Relaxed surfaces of WSiOs (F-43m)

Miller indices refer to the conventional cell with roughly a = 5.9 Å. A slab's termination, or an adsorbate's site, needn't be the most stable one. Unless it was free, the lattice is the bulk crystal's, which may come from another functional.

A (111) slab (5 Os, 5 Si and 5 W atoms), relaxed in r2SCAN with the first 5 atoms held:
15
Lattice="4.1286 0 0 -2.0643 3.5755 0 0 0 29.9095" pbc="T T F"
W 0 2.384 12.426
Si 0 0 14.112
Os 0 2.384 14.955
W 2.064 1.192 15.797
Si 0 2.384 17.483
Si 0 2.384 7.734
Os 2.064 1.192 8.303
W 0 0 9.038
Si 2.064 1.192 10.763
Os 0 0 11.603
Os 2.064 1.192 18.337
W 0 0 19.142
Si 2.064 1.192 20.916
Os 0 0 21.669
W 0 2.384 22.459

A (110) slab (8 Os, 8 Si and 8 W atoms), relaxed in r2SCAN:
24
Lattice="4.1286 0 0 0 5.8387 0 0 0 29.1901" pbc="T T F"
W 0 5.78 7.379
Os 2.064 1.354 7.483
Si 0 2.834 7.469
W 2.064 2.933 9.396
Os 0 4.413 9.431
Si 2.064 0.011 9.463
W 0 0.033 11.503
Os 2.064 1.489 11.501
Si 0 2.948 11.506
Si 2.064 0.031 13.565
W 2.064 2.954 13.559
Os 0 4.414 13.563
W 0 0.035 15.631
Os 2.064 1.495 15.627
Si 0 2.951 15.625
Si 2.064 0.029 17.684
W 2.064 2.952 17.687
Os 0 4.408 17.689
Si 0 2.93 19.727
W 0 0.014 19.794
Os 2.064 1.494 19.76
Os 0 4.273 21.707
Si 2.064 5.753 21.721
W 2.064 2.86 21.812

A (331) slab (10 Os, 10 Si and 10 W atoms), relaxed in r2SCAN with the first 12 atoms held:
30
Lattice="4.1286 0 0 2.0643 8.9981 0 0 0 27.4652" pbc="T T F"
Si 4.129 3.789 11.388
Os 2.064 2.368 11.723
W 4.129 0.947 12.058
Si 2.064 7.104 12.728
Os 4.129 5.683 13.063
W 2.064 4.262 13.398
Si 2.064 1.421 14.067
Os 0 0 14.402
W 4.129 7.577 14.737
Si 4.129 4.736 15.407
Os 2.064 3.315 15.742
W 4.129 1.894 16.077
Si 4.129 2.499 7.754
Os 2.064 1.194 7.89
W 2.064 8.801 8.081
Si 2.064 6.099 8.792
Os 4.129 4.668 9.067
W 2.064 3.271 9.296
Si 2.064 0.433 10.135
Os 2.064 8.037 10.41
W 4.129 6.598 10.691
Si 2.064 8.065 16.768
Os 4.129 6.67 17.085
W 2.064 5.233 17.403
Si 2.064 2.309 18.095
Os 4.129 0.93 18.428
W 4.129 8.484 18.75
Si 4.129 5.586 19.347
Os 2.064 4.156 19.627
W 4.129 2.867 20.043

A (210) slab (20 Os, 20 Si and 20 W atoms), relaxed in r2SCAN:
60
Lattice="5.8387 0 0 0 13.0558 0 0 0 27.7958" pbc="T T F"
Si 0.556 6.863 7.814
Os 1.462 4.692 8.117
Os 4.361 11.154 8.152
Si 0.15 2.73 8.603
W 2.982 2.644 8.676
Si 2.942 9.174 8.692
W 5.825 9.184 8.667
W 4.608 0.611 9.023
Os 1.529 0.699 9.343
Os 4.467 7.245 9.392
Si 2.964 5.284 9.948
Si 0.104 11.684 9.941
W 0.03 5.208 9.964
W 2.877 11.691 9.978
Os 4.383 3.233 10.609
Os 1.421 9.743 10.657
W 0.072 1.327 11.304
Si 2.909 1.309 11.299
W 2.923 7.809 11.266
Si 5.835 7.809 11.329
Os 4.39 12.428 11.883
Os 1.479 5.868 11.961
Si 0.015 3.918 12.591
W 2.955 3.919 12.577
Si 2.926 10.433 12.593
W 5.82 10.45 12.591
Os 1.494 1.964 13.273
Os 4.38 8.485 13.267
W 0.02 6.536 13.91
Si 2.929 6.536 13.914
Si 0.01 13.048 13.882
W 2.939 13.048 13.886
Os 4.414 4.564 14.523
Os 1.46 11.098 14.529
W 0.036 2.609 15.219
Si 2.934 2.61 15.204
W 2.901 9.134 15.205
Si 0.007 9.151 15.203
Os 4.398 0.66 15.835
Os 1.471 7.156 15.913
W 2.991 5.201 16.492
Si 5.828 5.219 16.497
W 0.004 11.775 16.53
Si 2.915 11.775 16.467
Os 4.341 9.841 17.138
Os 1.464 3.295 17.187
Si 0.045 1.244 17.848
W 2.949 1.32 17.831
W 5.796 7.893 17.818
Si 3.023 7.9 17.854
Os 1.547 12.339 18.404
Os 4.448 5.829 18.453
W 1.689 5.917 18.773
W 0.063 3.884 19.12
Si 0.023 10.41 19.103
W 2.905 10.4 19.128
Si 3.069 3.798 19.193
Os 1.441 8.429 19.644
Os 4.381 1.836 19.679
Si 3.475 12.72 19.982
